Relaxed crystal structures

LaAgSb2O5 (P4/mbm), relaxed in r2SCAN+rVV10:
{"group": "P4/mbm", "cell": {"a": 5.934, "c": 7.589}, "sites": [["Ag", "2c", 0, 0.5, 0.5], ["La", "2d", 0, 0.5, 0], ["Sb", "4e", 0, 0, 0.2738], ["O", "2a", 0, 0, 0], ["O", "8k", 0.1946, 0.6946, 0.2337]]}

LaAgSb2O5 (P422), relaxed in r2SCAN+rVV10:
{"group": "P422", "cell": {"a": 7.911, "c": 10.353}, "sites": [["La", "1a", 0, 0, 0], ["La", "1c", 0.5, 0.5, 0], ["La", "2e", 0.5, 0, 0], ["Sb", "8p", 0.1331, 0.7006, 0.261], ["O", "8p", 0.243, 0.5809, 0.127], ["O", "8p", 0.9385, 0.7638, 0.1543], ["O", "4i", 0, 0.5, 0.3274], ["Ag", "4k", 0.1875, 0.1875, 0.5]]}

LaAgSb2O5 (P-1), relaxed in r2SCAN+rVV10:
{"group": "P-1", "cell": {"a": 5.345, "b": 41.875, "c": 5.095, "alpha": 89.65, "beta": 90.2, "gamma": 93.84}, "sites": [["Sb", "2i", -0.017, 0.0213, 0.247], ["O", "2i", 0.1667, 0.058, 0.3972], ["O", "2i", 0.7386, 0.0505, 0.1232], ["O", "2i", 0.1893, 0.0178, 0.9276], ["O", "2i", 0.7775, 0.0072, 0.5615], ["La", "2i", 0.506, 0.0502, 0.6869], ["Sb", "2i", 0.4677, 0.1748, 0.2426], ["O", "2i", 0.6576, 0.2113, 0.094], ["O", "2i", 0.2253, 0.2043, 0.3613], ["O", "2i", 0.6729, 0.1712, 0.5643], ["O", "2i", 0.2617, 0.1611, 0.9278], ["La", "2i", -0.0091, 0.204, 0.7976], ["Sb", "2i", 0.4992, 0.1322, 0.7414], ["O", "2i", 0.3145, 0.0956, 0.8943], ["O", "2i", 0.7428, 0.1029, 0.6214], ["O", "2i", 0.293, 0.1359, 0.4203], ["O", "2i", 0.7046, 0.146, 0.0562], ["La", "2i", 0.9765, 0.1033, 0.1838], ["Sb", "2i", -0.0242, 0.3284, 0.2345], ["O", "2i", 0.1537, 0.3677, 0.3502], ["O", "2i", 0.7073, 0.3517, 0.0838], ["O", "2i", 0.1848, 0.3235, 0.9223], ["O", "2i", 0.7655, 0.3192, 0.5669], ["Sb", "2i", 0.5614, 0.3579, 0.7352], ["Sb", "2i", 0.0004, 0.2862, 0.7493], ["O", "2i", 0.799, 0.2511, 0.5972], ["O", "2i", 0.238, 0.2553, 0.8584], ["O", "2i", 0.799, 0.2883, 0.0735], ["O", "2i", 0.1935, 0.299, 0.4286], ["La", "2i", 0.4671, 0.2568, 0.2944], ["Sb", "2i", -0.0462, 0.4037, 0.4923], ["Sb", "2i", 0.6041, 0.4252, 0.074], ["Ag", "2i", -0.1575, 0.4869, 0.302], ["Ag", "2i", 0.3091, 0.456, 0.4192], ["Ag", "2i", 0.0916, 0.4509, 0.9114], ["Ag", "2i", 0.6306, 0.4839, 0.8009]]}

LaAgSb2O5 (P21/c), relaxed in r2SCAN+rVV10:
{"group": "P2_1/c", "cell": {"a": 38.151, "b": 5.468, "c": 5.326, "beta": 88.84}, "sites": [["Sb", "4e", 0.0426, 0.5293, 0.2371], ["O", "4e", 0.032, 0.6515, 0.9009], ["O", "4e", 0.0934, 0.5858, 0.2204], ["Sb", "4e", 0.12, 0.9596, 0.0963], ["O", "4e", 0.1575, 0.3114, 0.4594], ["O", "4e", 0.1504, 0.7821, 0.3851], ["La", "4e", 0.1894, 0.4963, 0.1455], ["O", "4e", 0.2165, 0.9345, 0.16], ["Sb", "4e", 0.265, 0.0014, 0.1761], ["O", "4e", 0.2596, 0.1717, 0.5094], ["O", "4e", 0.2803, 0.7895, 0.8852], ["O", "4e", 0.3162, 0.0683, 0.1739], ["La", "4e", 0.3279, 0.4993, 0.1432], ["O", "4e", 0.375, 0.2544, 0.3876], ["O", "4e", 0.3707, 0.7495, 0.8926], ["Sb", "4e", 0.3954, 0.997, 0.137], ["Ag", "4e", 0.4718, 0.3747, 0.1135], ["Ag", "4e", 0.4673, 0.8756, 0.0903]]}

LaAgSb2O5 (Pc), relaxed in r2SCAN+rVV10:
{"group": "Pc", "cell": {"a": 9.054, "b": 5.867, "c": 5.505, "beta": 83.51}, "sites": [["La", "2a", 0, 0.2812, 0.1455], ["O", "2a", 0.1603, -0.0556, 0.3495], ["O", "2a", 0.1267, 0.3895, 0.4671], ["Sb", "2a", 0.2922, 0.8353, 0.0254], ["O", "2a", 0.4076, 0.1001, 0.1735], ["Ag", "2a", 0.4308, 0.436, 0.0049], ["Sb", "2a", 0.6958, 0.8059, 0.2611], ["O", "2a", 0.7968, 0.9491, 0.9532], ["O", "2a", 0.8446, 0.5944, 0.3303]]}

LaAgSb2O5 (P21), relaxed in r2SCAN+rVV10:
{"group": "P2_1", "cell": {"a": 42.557, "b": 5.042, "c": 5.354, "beta": 93.95}, "sites": [["Sb", "2a", 0.0967, 0.2431, 0.2207], ["O", "2a", 0.1331, 0.0895, 0.4], ["O", "2a", 0.1251, 0.3641, 0.9735], ["O", "2a", 0.0934, 0.5649, 0.4275], ["O", "2a", 0.0823, 0.9273, 0.0159], ["La", "2a", 0.125, 0.8081, 0.7448], ["Sb", "2a", 0.0545, 0.7395, 0.2586], ["O", "2a", 0.0182, 0.893, 0.078], ["O", "2a", 0.0261, 0.6192, 0.5055], ["O", "2a", 0.0578, 0.4176, 0.052], ["O", "2a", 0.069, 0.0553, 0.4635], ["La", "2a", 0.0262, 0.1755, 0.7342], ["Sb", "2a", 0.2469, 0.2387, 0.6924], ["O", "2a", 0.286, 0.3826, 0.8618], ["O", "2a", 0.2745, 0.1227, 0.4433], ["O", "2a", 0.2446, 0.9193, 0.8999], ["O", "2a", 0.233, 0.5581, 0.4934], ["La", "2a", 0.2777, 0.6819, 0.2243], ["Sb", "2a", 0.2057, 0.743, 0.7385], ["O", "2a", 0.1693, 0.585, 0.5622], ["O", "2a", 0.1774, 0.8599, 0.9884], ["O", "2a", 0.2076, 0.0668, 0.5322], ["O", "2a", 0.2215, 0.4286, 0.9441], ["La", "2a", 0.1774, 0.3113, 0.2115], ["Sb", "2a", 0.3226, 0.2296, 0.6769], ["Sb", "2a", 0.3593, 0.7356, 0.1982], ["Sb", "2a", 0.4, 0.2679, 0.8836], ["Sb", "2a", 0.4553, 0.8346, 0.7002], ["O", "2a", 0.3207, 0.9016, 1.0789], ["O", "2a", 0.3238, 0.5378, 0.453], ["O", "2a", 0.3556, 0.4176, -0.0389], ["O", "2a", 0.3837, 0.9097, 0.9209], ["Ag", "2a", 0.4518, -0.003, 0.1953], ["Ag", "2a", 0.4219, 0.4634, 0.3682], ["Ag", "2a", 0.486, 0.3278, 0.5634], ["Ag", "2a", 0.4831, 0.4926, 1.0632]]}

LaAgSb2O5 (P21), relaxed in r2SCAN+rVV10:
{"group": "P2_1", "cell": {"a": 42.113, "b": 5.015, "c": 5.44, "beta": 89.69}, "sites": [["Sb", "2a", 0.0974, 0.2467, 0.1661], ["O", "2a", 0.1338, 0.0953, 0.3265], ["O", "2a", 0.126, 0.3682, 0.9059], ["O", "2a", 0.0938, 0.569, 0.3731], ["O", "2a", 0.083, 0.93, -0.0279], ["La", "2a", 0.1253, 0.8113, 0.6718], ["Sb", "2a", 0.0546, 0.7431, 0.2275], ["O", "2a", 0.0182, 0.8947, 0.066], ["O", "2a", 0.0259, 0.6223, 0.4874], ["O", "2a", 0.0582, 0.4208, 0.0207], ["O", "2a", 0.069, 0.0598, 0.4215], ["La", "2a", 0.0266, 0.1795, 0.7215], ["Sb", "2a", 0.2485, 0.2432, 0.5556], ["O", "2a", 0.2874, 0.3874, 0.7069], ["O", "2a", 0.2772, 0.1246, 0.3002], ["O", "2a", 0.2452, 0.9252, 0.7639], ["O", "2a", 0.2345, 0.5621, 0.3659], ["La", "2a", 0.2785, 0.6899, 0.0656], ["Sb", "2a", 0.2064, 0.7475, 0.6213], ["O", "2a", 0.17, 0.5916, 0.4633], ["O", "2a", 0.1777, 0.8654, 0.8828], ["O", "2a", 0.2091, 0.0703, 0.4137], ["O", "2a", 0.2221, 0.4328, 0.8163], ["La", "2a", 0.1785, 0.3141, 0.1135], ["Sb", "2a", 0.3246, 0.2467, 0.5011], ["Sb", "2a", 0.3595, 0.7677, 0.011], ["Sb", "2a", 0.4037, 0.2829, 0.7406], ["Ag", "2a", 0.4553, 0.7467, 0.7085], ["O", "2a", 0.3207, 0.9056, -0.1231], ["O", "2a", 0.3238, 0.5588, 0.2817], ["O", "2a", 0.3587, 0.4332, 0.7829], ["O", "2a", 0.3896, 0.9158, 0.7251], ["Ag", "2a", 0.4551, 0.8975, 0.2095], ["Sb", "2a", 0.4231, 0.3949, 0.2435], ["Ag", "2a", 0.4845, 0.2421, 0.5654], ["Ag", "2a", 0.4868, 0.4008, 0.0668]]}

LaAgSb2O5 (P-1), relaxed in r2SCAN+rVV10:
{"group": "P-1", "cell": {"a": 5.438, "b": 41.523, "c": 5.085, "alpha": 87.48, "beta": 89.86, "gamma": 94.2}, "sites": [["Sb", "2i", 0.9856, 0.0216, 0.2404], ["O", "2i", 0.1736, 0.0583, 0.3765], ["O", "2i", 0.7475, 0.0512, 0.1073], ["O", "2i", 0.1891, 0.0177, 0.9214], ["O", "2i", 0.7816, 0.0076, 0.5605], ["La", "2i", 0.5065, 0.0501, 0.6722], ["Sb", "2i", 0.4809, 0.1761, 0.1872], ["O", "2i", 0.6842, 0.213, 0.0474], ["O", "2i", 0.2391, 0.2057, 0.2865], ["O", "2i", 0.6814, 0.1716, 0.5101], ["O", "2i", 0.2789, 0.1622, 0.8766], ["La", "2i", 1.001, 0.2038, 0.7285], ["Sb", "2i", 0.5067, 0.1326, 0.6993], ["O", "2i", 0.3179, 0.0959, 0.8623], ["O", "2i", 0.7443, 0.1029, 0.5867], ["O", "2i", 0.3028, 0.1368, 0.378], ["O", "2i", 0.7119, 0.1466, 0.0085], ["La", "2i", 0.9859, 0.1041, 0.1542], ["La", "2i", 0.4914, 0.2586, 0.2198], ["O", "2i", 0.7948, 0.251, 0.5593], ["O", "2i", 0.2768, 0.2527, 0.7247], ["Sb", "2i", 0.0378, 0.2852, 0.6484], ["O", "2i", 0.0914, 0.2924, 0.2436], ["O", "2i", 0.6862, 0.3066, -0.0832], ["Sb", "2i", -0.0925, 0.3325, 0.1595], ["O", "2i", 0.6168, 0.3166, 0.392], ["Sb", "2i", 0.5273, 0.3435, 0.6877], ["O", "2i", 0.1902, 0.4056, 0.9147], ["O", "2i", 0.3639, 0.3837, 0.4083], ["O", "2i", 0.8784, 0.3618, 0.6199], ["Sb", "2i", 0.5308, 0.4097, 0.0786], ["Sb", "2i", 0.0678, 0.4048, 0.552], ["Ag", "2i", -0.0089, 0.4719, 0.3538], ["Ag", "2i", 0.4885, 0.4688, 0.3584], ["Ag", "2i", 0.2398, 0.4722, 0.8569], ["Ag", "2i", 0.7378, 0.4712, 0.8484]]}

LaSbO4 (P21/c), relaxed in r2SCAN+rVV10:
{"group": "P2_1/n", "cell": {"a": 12.861, "b": 5.055, "c": 5.383, "beta": 94.8}, "sites": [["Sb", "4e", 0.0698, 0.2482, 0.9848], ["O", "4e", 0.1895, 0.4003, 0.1718], ["O", "4e", 0.1646, 0.127, 0.7439], ["O", "4e", 0.0584, 0.9269, 0.1901], ["O", "4e", 0.023, 0.5636, 0.7787], ["La", "4e", 0.1631, 0.6861, 0.5111]]}

LaCuSb2O5 (Pc), relaxed in r2SCAN+rVV10:
{"group": "Pc", "cell": {"a": 8.863, "b": 5.625, "c": 5.542, "beta": 84.12}, "sites": [["La", "2a", 0, 0.2737, 0.1455], ["O", "2a", 0.1768, -0.0591, 0.3458], ["O", "2a", 0.1305, 0.39, 0.4693], ["Sb", "2a", 0.304, 0.8269, 0.0275], ["O", "2a", 0.425, 0.1225, 0.1675], ["Cu", "2a", 0.4368, 0.4478, 0.0813], ["Sb", "2a", 0.6875, 0.7961, 0.259], ["O", "2a", 0.7921, 0.9523, 0.9581], ["O", "2a", 0.8443, 0.5845, 0.3343]]}

LaCuSb2O5 (P21), no spin, relaxed in r2SCAN+rVV10:
{"group": "P2_1", "cell": {"a": 42.173, "b": 4.961, "c": 5.283, "beta": 97.59}, "sites": [["Sb", "2a", 0.0992, 0.2245, 0.2655], ["O", "2a", 0.1365, 0.0663, 0.4584], ["O", "2a", 0.1279, 0.3427, 1.0263], ["O", "2a", 0.0961, 0.5489, 0.4741], ["O", "2a", 0.0838, 0.9058, 0.0522], ["La", "2a", 0.1285, 0.7953, 0.81], ["Sb", "2a", 0.0559, 0.7211, 0.2888], ["O", "2a", 0.0186, 0.8791, 0.0949], ["O", "2a", 0.0272, 0.6034, 0.5278], ["O", "2a", 0.059, 0.3966, 0.0805], ["O", "2a", 0.0713, 0.0397, 0.5021], ["La", "2a", 0.0267, 0.1509, 0.7441], ["Sb", "2a", 0.2534, 0.2204, 0.8124], ["O", "2a", 0.2933, 0.365, 1.0054], ["O", "2a", 0.2807, 0.1075, 0.5693], ["O", "2a", 0.2513, 0.8975, 1.0216], ["O", "2a", 0.2386, 0.5437, 0.6061], ["La", "2a", 0.2849, 0.6624, 0.3666], ["Sb", "2a", 0.2109, 0.7244, 0.8443], ["O", "2a", 0.1736, 0.5625, 0.6535], ["O", "2a", 0.1825, 0.8388, 1.0862], ["O", "2a", 0.2125, 0.0518, 0.6372], ["O", "2a", 0.2277, 0.4073, 1.0585], ["La", "2a", 0.1817, 0.2976, 0.297], ["Sb", "2a", 0.3315, 0.2047, 0.8577], ["Sb", "2a", 0.3676, 0.7052, 0.4008], ["Sb", "2a", 0.407, 0.2431, 0.9832], ["Sb", "2a", 0.4603, 0.9461, 0.6824], ["O", "2a", 0.3299, 0.8821, 1.2319], ["O", "2a", 0.3323, 0.5178, 0.6199], ["O", "2a", 0.3653, 0.3925, 0.1451], ["O", "2a", 0.4009, 0.8921, 1.1516], ["Cu", "2a", 0.4663, 0.2077, 0.1936], ["Cu", "2a", 0.4385, 0.6568, 0.2465], ["Cu", "2a", 0.4862, 0.4872, 0.5616], ["Cu", "2a", 0.4896, 0.6697, 1.0678]]}

LaAgSb2O5 (P-1), relaxed in r2SCAN+rVV10:
{"group": "P-1", "cell": {"a": 10.698, "b": 5.776, "c": 5.629, "alpha": 87.64, "beta": 82.17, "gamma": 90.85}, "sites": [["La", "2i", 0.002, 0.2723, 0.2521], ["O", "2i", 0.1414, 0.0376, 0.4925], ["O", "2i", 0.1119, 0.5953, 0.3723], ["O", "2i", 0.1289, 0.4261, 0.8792], ["O", "2i", 0.1587, 0.9601, -0.016], ["Sb", "2i", 0.2592, 0.2188, 0.762], ["Sb", "2i", 0.2384, 0.83, 0.2646], ["O", "2i", 0.3554, 0.2494, 0.0527], ["Ag", "1d", 0.5, 0, 0], ["Ag", "1e", 0.5, 0.5, 0]]}

LaAgSb2O5 (Pca21), relaxed in r2SCAN+rVV10:
{"group": "Pca2_1", "cell": {"a": 5.516, "b": 17.56, "c": 5.406}, "sites": [["Ag", "4a", 0.1004, 0.0088, 0], ["La", "4a", 0.0037, 0.2756, 0.0235], ["Sb", "4a", 0.002, 0.5786, 0.0302], ["Sb", "4a", 0.0104, 0.8605, 0.0542], ["O", "4a", 0.0747, 0.2503, 0.5632], ["O", "4a", 0.1678, 0.1306, 0.8937], ["O", "4a", 0.2149, 0.8185, 0.7707], ["O", "4a", 0.2452, 0.3786, 0.278], ["O", "4a", 0.2499, 0.6302, 0.2813]]}
